Relaxed structures from a DFT study of H2 adsorbed on Ir(111) precovered with 23.3 B per nm²

They can include metastable forms and reference structures, such as a clean host or a free molecule. Learned potentials proposed many of the starting structures, and made any amorphous part.

A slab (B24H2Ir96), relaxed in rev-vdW-DF2 with the first 64 atoms held:
122
Lattice="10.9144 0 0 -5.4572 9.4522 0 0 0 30" pbc="T T F"
Ir 1.364 0.788 6
Ir 4.093 0.788 6
Ir 6.822 0.788 6
Ir 9.55 0.788 6
Ir 0 3.151 6
Ir 2.729 3.151 6
Ir 5.457 3.151 6
Ir 8.186 3.151 6
Ir -1.364 5.514 6
Ir 1.364 5.514 6
Ir 4.093 5.514 6
Ir 6.822 5.514 6
Ir -2.729 7.877 6
Ir 0 7.877 6
Ir 2.729 7.877 6
Ir 5.457 7.877 6
Ir 0 0 8.228
Ir 2.729 0 8.228
Ir 5.457 0 8.228
Ir 8.186 0 8.228
Ir -1.364 2.363 8.228
Ir 1.364 2.363 8.228
Ir 4.093 2.363 8.228
Ir 6.822 2.363 8.228
Ir -2.729 4.726 8.228
Ir 0 4.726 8.228
Ir 2.729 4.726 8.228
Ir 5.457 4.726 8.228
Ir -4.093 7.089 8.228
Ir -1.364 7.089 8.228
Ir 1.364 7.089 8.228
Ir 4.093 7.089 8.228
Ir 0 1.575 10.456
Ir 2.729 1.575 10.456
Ir 5.457 1.575 10.456
Ir 8.186 1.575 10.456
Ir -1.364 3.938 10.456
Ir 1.364 3.938 10.456
Ir 4.093 3.938 10.456
Ir 6.822 3.938 10.456
Ir -2.729 6.301 10.456
Ir 0 6.301 10.456
Ir 2.729 6.301 10.456
Ir 5.457 6.301 10.456
Ir -4.093 8.665 10.456
Ir -1.364 8.665 10.456
Ir 1.364 8.665 10.456
Ir 4.093 8.665 10.456
Ir 1.364 0.788 12.684
Ir 4.093 0.788 12.684
Ir 6.822 0.788 12.684
Ir 9.55 0.788 12.684
Ir 0 3.151 12.684
Ir 2.729 3.151 12.684
Ir 5.457 3.151 12.684
Ir 8.186 3.151 12.684
Ir -1.364 5.514 12.684
Ir 1.364 5.514 12.684
Ir 4.093 5.514 12.684
Ir 6.822 5.514 12.684
Ir -2.729 7.877 12.684
Ir 0 7.877 12.684
Ir 2.729 7.877 12.684
Ir 5.457 7.877 12.684
Ir 2.748 0.005 14.909
Ir 8.173 0.002 14.902
Ir 4.105 2.348 14.861
Ir 1.376 2.37 14.887
Ir 6.837 2.374 14.943
Ir 9.545 2.357 14.893
Ir 0.003 4.732 14.898
Ir 2.723 4.739 14.856
Ir 5.469 4.728 14.85
Ir 8.173 4.714 14.878
Ir -4.091 7.085 14.887
Ir -1.348 7.098 14.949
Ir 1.346 7.088 14.943
Ir 4.105 7.098 14.918
Ir -5.446 9.445 14.879
Ir 0.007 9.444 14.938
Ir 4.087 3.951 16.991
Ir 0.042 1.564 17.055
Ir 2.749 1.6 17.125
Ir -1.295 3.856 17.138
Ir -2.714 6.316 17.076
Ir -4.081 8.631 17.104
Ir 8.184 1.546 17.185
Ir 1.415 3.885 17.228
Ir 2.762 6.277 17.199
Ir 5.472 6.33 17.21
Ir 4.113 8.623 17.243
Ir 5.469 1.545 17.275
Ir 1.294 8.646 17.254
Ir 6.873 3.932 17.376
Ir -0.005 6.268 17.55
Ir -1.435 8.697 17.523
B -2.546 4.787 18.526
B 5.326 4.857 18.611
B 5.432 3.181 18.705
B 9.482 0.94 18.767
B 2.695 9.304 18.753
B 4.073 2.147 18.879
B 0.038 3.271 18.862
B 2.62 4.775 18.867
B 5.477 9.399 18.936
B -0.873 4.837 19.027
B -1.778 6.336 19.017
B 5.04 7.445 19.049
B 3.359 7.473 19.037
B -2.808 7.619 19.006
B 4.775 0.502 19.132
B 3.082 0.749 19.078
B 0.863 4.894 19.06
B 1.747 6.407 19.061
B 0.084 1.633 19.314
B 4.022 3.908 19.266
B 1.478 0.568 19.445
B -4.322 8.233 19.354
B 0.593 9.01 19.375
B 1.855 8.062 19.585
H 7.52 2.31 20.866
H 7.073 2.516 21.437

A slab (B24H2Ir96), relaxed in rev-vdW-DF2 with the first 64 atoms held:
122
Lattice="10.9144 0 0 -5.4572 9.4522 0 0 0 30" pbc="T T F"
Ir 1.364 0.788 6
Ir 4.093 0.788 6
Ir 6.822 0.788 6
Ir 9.55 0.788 6
Ir 0 3.151 6
Ir 2.729 3.151 6
Ir 5.457 3.151 6
Ir 8.186 3.151 6
Ir -1.364 5.514 6
Ir 1.364 5.514 6
Ir 4.093 5.514 6
Ir 6.822 5.514 6
Ir -2.729 7.877 6
Ir 0 7.877 6
Ir 2.729 7.877 6
Ir 5.457 7.877 6
Ir 0 0 8.228
Ir 2.729 0 8.228
Ir 5.457 0 8.228
Ir 8.186 0 8.228
Ir -1.364 2.363 8.228
Ir 1.364 2.363 8.228
Ir 4.093 2.363 8.228
Ir 6.822 2.363 8.228
Ir -2.729 4.726 8.228
Ir 0 4.726 8.228
Ir 2.729 4.726 8.228
Ir 5.457 4.726 8.228
Ir -4.093 7.089 8.228
Ir -1.364 7.089 8.228
Ir 1.364 7.089 8.228
Ir 4.093 7.089 8.228
Ir 0 1.575 10.456
Ir 2.729 1.575 10.456
Ir 5.457 1.575 10.456
Ir 8.186 1.575 10.456
Ir -1.364 3.938 10.456
Ir 1.364 3.938 10.456
Ir 4.093 3.938 10.456
Ir 6.822 3.938 10.456
Ir -2.729 6.301 10.456
Ir 0 6.301 10.456
Ir 2.729 6.301 10.456
Ir 5.457 6.301 10.456
Ir -4.093 8.665 10.456
Ir -1.364 8.665 10.456
Ir 1.364 8.665 10.456
Ir 4.093 8.665 10.456
Ir 1.364 0.788 12.684
Ir 4.093 0.788 12.684
Ir 6.822 0.788 12.684
Ir 9.55 0.788 12.684
Ir 0 3.151 12.684
Ir 2.729 3.151 12.684
Ir 5.457 3.151 12.684
Ir 8.186 3.151 12.684
Ir -1.364 5.514 12.684
Ir 1.364 5.514 12.684
Ir 4.093 5.514 12.684
Ir 6.822 5.514 12.684
Ir -2.729 7.877 12.684
Ir 0 7.877 12.684
Ir 2.729 7.877 12.684
Ir 5.457 7.877 12.684
Ir 2.749 0.005 14.909
Ir 8.173 0.002 14.902
Ir 4.105 2.348 14.861
Ir 1.376 2.37 14.887
Ir 6.837 2.374 14.943
Ir 9.545 2.357 14.894
Ir 0.003 4.732 14.898
Ir 2.723 4.739 14.856
Ir 5.469 4.728 14.85
Ir 8.173 4.714 14.878
Ir -4.091 7.085 14.887
Ir 1.347 7.088 14.943
Ir 4.105 7.097 14.918
Ir -5.446 9.445 14.879
Ir 0.007 9.444 14.938
Ir -1.347 7.098 14.95
Ir 4.087 3.951 16.991
Ir 0.042 1.564 17.055
Ir 2.749 1.6 17.124
Ir -1.295 3.856 17.138
Ir -2.714 6.317 17.076
Ir -4.081 8.631 17.104
Ir 8.184 1.546 17.184
Ir 1.414 3.885 17.229
Ir 2.761 6.277 17.199
Ir 5.471 6.33 17.211
Ir 4.112 8.623 17.242
Ir 5.469 1.545 17.275
Ir 1.293 8.645 17.254
Ir 6.873 3.933 17.374
Ir -1.435 8.697 17.523
Ir -0.005 6.267 17.55
B -2.546 4.786 18.525
B 5.327 4.857 18.611
B 5.433 3.182 18.706
B 9.481 0.94 18.768
B 2.696 9.304 18.753
B 4.073 2.149 18.878
B 0.037 3.27 18.863
B 2.62 4.775 18.868
B 5.478 9.399 18.935
B -0.874 4.836 19.027
B -1.779 6.334 19.017
B 5.039 7.445 19.049
B 3.357 7.474 19.037
B -2.808 7.619 19.006
B 4.773 0.503 19.133
B 3.08 0.752 19.079
B 0.862 4.894 19.061
B 1.748 6.407 19.062
B 0.083 1.631 19.313
B 4.023 3.909 19.266
B 1.476 0.567 19.446
B -4.323 8.232 19.354
B 0.589 9.008 19.375
B 1.853 8.063 19.584
H 7.756 2.404 20.886
H 7.416 2.783 21.442

A slab (B24H2Ir96), relaxed in rev-vdW-DF2 with the first 64 atoms held:
122
Lattice="10.9144 0 0 -5.4572 9.4522 0 0 0 30" pbc="T T F"
Ir 1.364 0.788 6
Ir 4.093 0.788 6
Ir 6.822 0.788 6
Ir 9.55 0.788 6
Ir 0 3.151 6
Ir 2.729 3.151 6
Ir 5.457 3.151 6
Ir 8.186 3.151 6
Ir -1.364 5.514 6
Ir 1.364 5.514 6
Ir 4.093 5.514 6
Ir 6.822 5.514 6
Ir -2.729 7.877 6
Ir 0 7.877 6
Ir 2.729 7.877 6
Ir 5.457 7.877 6
Ir 0 0 8.228
Ir 2.729 0 8.228
Ir 5.457 0 8.228
Ir 8.186 0 8.228
Ir -1.364 2.363 8.228
Ir 1.364 2.363 8.228
Ir 4.093 2.363 8.228
Ir 6.822 2.363 8.228
Ir -2.729 4.726 8.228
Ir 0 4.726 8.228
Ir 2.729 4.726 8.228
Ir 5.457 4.726 8.228
Ir -4.093 7.089 8.228
Ir -1.364 7.089 8.228
Ir 1.364 7.089 8.228
Ir 4.093 7.089 8.228
Ir 0 1.575 10.456
Ir 2.729 1.575 10.456
Ir 5.457 1.575 10.456
Ir 8.186 1.575 10.456
Ir -1.364 3.938 10.456
Ir 1.364 3.938 10.456
Ir 4.093 3.938 10.456
Ir 6.822 3.938 10.456
Ir -2.729 6.301 10.456
Ir 0 6.301 10.456
Ir 2.729 6.301 10.456
Ir 5.457 6.301 10.456
Ir -4.093 8.665 10.456
Ir -1.364 8.665 10.456
Ir 1.364 8.665 10.456
Ir 4.093 8.665 10.456
Ir 1.364 0.788 12.684
Ir 4.093 0.788 12.684
Ir 6.822 0.788 12.684
Ir 9.55 0.788 12.684
Ir 0 3.151 12.684
Ir 2.729 3.151 12.684
Ir 5.457 3.151 12.684
Ir 8.186 3.151 12.684
Ir -1.364 5.514 12.684
Ir 1.364 5.514 12.684
Ir 4.093 5.514 12.684
Ir 6.822 5.514 12.684
Ir -2.729 7.877 12.684
Ir 0 7.877 12.684
Ir 2.729 7.877 12.684
Ir 5.457 7.877 12.684
Ir 2.749 0.005 14.909
Ir 8.173 0.002 14.902
Ir 4.105 2.348 14.861
Ir 1.376 2.37 14.887
Ir 6.837 2.374 14.943
Ir 9.545 2.357 14.894
Ir 0.003 4.732 14.898
Ir 2.723 4.74 14.856
Ir 5.469 4.729 14.85
Ir 8.173 4.714 14.878
Ir -4.091 7.085 14.887
Ir -1.348 7.098 14.949
Ir 1.346 7.088 14.943
Ir 4.105 7.098 14.918
Ir -5.446 9.445 14.879
Ir 0.007 9.444 14.938
Ir 4.087 3.951 16.991
Ir 0.043 1.564 17.055
Ir 2.749 1.6 17.125
Ir -1.294 3.856 17.138
Ir -2.713 6.317 17.075
Ir -4.08 8.631 17.104
Ir 8.184 1.546 17.185
Ir 1.415 3.885 17.228
Ir 2.762 6.277 17.199
Ir 5.472 6.33 17.21
Ir 4.113 8.624 17.243
Ir 5.47 1.545 17.275
Ir 1.294 8.646 17.254
Ir 6.874 3.933 17.377
Ir -0.004 6.268 17.55
Ir -1.435 8.697 17.523
B -2.545 4.788 18.526
B 5.327 4.858 18.611
B 5.432 3.182 18.706
B 9.482 0.94 18.768
B 2.695 9.304 18.753
B 4.074 2.148 18.879
B 0.038 3.271 18.862
B 2.62 4.775 18.868
B 5.478 9.4 18.936
B -0.873 4.838 19.027
B -1.778 6.336 19.016
B 5.041 7.445 19.05
B 3.36 7.473 19.037
B -2.808 7.62 19.006
B 4.776 0.503 19.133
B 3.083 0.749 19.078
B 0.863 4.894 19.06
B 1.747 6.407 19.061
B 0.084 1.633 19.314
B 4.023 3.908 19.266
B 1.478 0.568 19.445
B -4.322 8.234 19.354
B 0.595 9.011 19.376
B 1.856 8.062 19.585
H 7.637 2.37 20.883
H 7.245 2.62 21.474

A slab (B24H2Ir96), relaxed in rev-vdW-DF2 with the first 64 atoms held:
122
Lattice="10.9144 0 0 -5.4572 9.4522 0 0 0 30" pbc="T T F"
Ir 1.364 0.788 6
Ir 4.093 0.788 6
Ir 6.822 0.788 6
Ir 9.55 0.788 6
Ir 0 3.151 6
Ir 2.729 3.151 6
Ir 5.457 3.151 6
Ir 8.186 3.151 6
Ir -1.364 5.514 6
Ir 1.364 5.514 6
Ir 4.093 5.514 6
Ir 6.822 5.514 6
Ir -2.729 7.877 6
Ir 0 7.877 6
Ir 2.729 7.877 6
Ir 5.457 7.877 6
Ir 0 0 8.228
Ir 2.729 0 8.228
Ir 5.457 0 8.228
Ir 8.186 0 8.228
Ir -1.364 2.363 8.228
Ir 1.364 2.363 8.228
Ir 4.093 2.363 8.228
Ir 6.822 2.363 8.228
Ir -2.729 4.726 8.228
Ir 0 4.726 8.228
Ir 2.729 4.726 8.228
Ir 5.457 4.726 8.228
Ir -4.093 7.089 8.228
Ir -1.364 7.089 8.228
Ir 1.364 7.089 8.228
Ir 4.093 7.089 8.228
Ir 0 1.575 10.456
Ir 2.729 1.575 10.456
Ir 5.457 1.575 10.456
Ir 8.186 1.575 10.456
Ir -1.364 3.938 10.456
Ir 1.364 3.938 10.456
Ir 4.093 3.938 10.456
Ir 6.822 3.938 10.456
Ir -2.729 6.301 10.456
Ir 0 6.301 10.456
Ir 2.729 6.301 10.456
Ir 5.457 6.301 10.456
Ir -4.093 8.665 10.456
Ir -1.364 8.665 10.456
Ir 1.364 8.665 10.456
Ir 4.093 8.665 10.456
Ir 1.364 0.788 12.684
Ir 4.093 0.788 12.684
Ir 6.822 0.788 12.684
Ir 9.55 0.788 12.684
Ir 0 3.151 12.684
Ir 2.729 3.151 12.684
Ir 5.457 3.151 12.684
Ir 8.186 3.151 12.684
Ir -1.364 5.514 12.684
Ir 1.364 5.514 12.684
Ir 4.093 5.514 12.684
Ir 6.822 5.514 12.684
Ir -2.729 7.877 12.684
Ir 0 7.877 12.684
Ir 2.729 7.877 12.684
Ir 5.457 7.877 12.684
Ir 2.748 0.005 14.909
Ir 8.173 0.002 14.902
Ir 4.105 2.348 14.861
Ir 1.376 2.37 14.887
Ir 6.837 2.374 14.943
Ir 9.545 2.357 14.894
Ir 0.003 4.732 14.898
Ir 2.723 4.739 14.856
Ir 5.469 4.729 14.85
Ir 8.173 4.714 14.878
Ir -4.091 7.085 14.887
Ir -1.348 7.098 14.949
Ir 1.346 7.088 14.943
Ir 4.105 7.098 14.918
Ir -5.446 9.445 14.879
Ir 0.006 9.444 14.938
Ir 4.088 3.951 16.99
Ir 0.042 1.564 17.055
Ir 2.749 1.6 17.124
Ir -1.294 3.857 17.137
Ir -2.713 6.316 17.076
Ir -4.08 8.631 17.104
Ir 8.185 1.546 17.186
Ir 1.416 3.886 17.228
Ir 2.762 6.277 17.199
Ir 5.472 6.33 17.21
Ir 4.113 8.624 17.244
Ir 5.469 1.545 17.274
Ir 1.294 8.646 17.254
Ir 6.875 3.932 17.38
Ir -0.004 6.268 17.55
Ir -1.435 8.697 17.523
B -2.544 4.788 18.527
B 5.326 4.858 18.611
B 5.431 3.182 18.707
B 9.481 0.941 18.77
B 2.695 9.304 18.755
B 4.073 2.148 18.878
B 0.038 3.27 18.86
B 2.62 4.776 18.867
B 5.477 9.399 18.936
B -0.872 4.837 19.027
B -1.777 6.337 19.016
B 5.041 7.445 19.05
B 3.36 7.473 19.037
B -2.808 7.619 19.006
B 4.776 0.503 19.132
B 3.083 0.749 19.078
B 0.863 4.893 19.06
B 1.748 6.406 19.062
B 0.084 1.632 19.313
B 4.022 3.909 19.265
B 1.478 0.567 19.443
B -4.322 8.233 19.354
B 0.595 9.011 19.375
B 1.855 8.061 19.585
H 1.746 2.928 21.734
H 1.975 3.347 22.315
